Relaxed crystal structures

Zr8CN7 (Fm-3m), no spin, relaxed in r2SCAN:
{"group": "Fm-3m", "cell": {"a": 9.205}, "sites": [["C", "4a", 0, 0, 0], ["N", "4b", 0.5, 0.5, 0.5], ["N", "24d", 0, 0.25, 0.25], ["Zr", "24e", 0.2477, 0, 0], ["Zr", "8c", 0.25, 0.25, 0.25]]}
